Relaxed structures: Ti3ZnB4

In Ti3ZnB4, every Zn atom was replaced by Al, Cu or Ga. Each began in the structure of Ti3ZnB4, and the atoms and the lattice relaxed within its symmetry.

Ti3ZnB4 (Pmmm), relaxed in PBEsol:
{"group": "Pmmm", "cell": {"a": 3.019, "b": 3.213, "c": 8.195}, "sites": [["B", "2r", 0, 0.5, 0.2144], ["B", "2t", 0.5, 0.5, 0.1081], ["Ti", "1a", 0, 0, 0], ["Ti", "2s", 0.5, 0, 0.3078], ["Zn", "1g", 0, 0.5, 0.5]]}

Ti3CuB4 (Pmmm), relaxed in PBEsol:
{"group": "Pmmm", "cell": {"a": 3.005, "b": 3.249, "c": 7.98}, "sites": [["B", "2r", 0, 0.5, 0.2227], ["B", "2t", 0.5, 0.5, 0.1101], ["Cu", "1g", 0, 0.5, 0.5], ["Ti", "1a", 0, 0, 0], ["Ti", "2s", 0.5, 0, 0.3122]]}

Ti3GaB4 (Pmmm), relaxed in PBEsol:
{"group": "Pmmm", "cell": {"a": 3.02, "b": 3.263, "c": 8.108}, "sites": [["B", "2r", 0, 0.5, 0.2156], ["B", "2t", 0.5, 0.5, 0.1092], ["Ga", "1g", 0, 0.5, 0.5], ["Ti", "1a", 0, 0, 0], ["Ti", "2s", 0.5, 0, 0.3085]]}
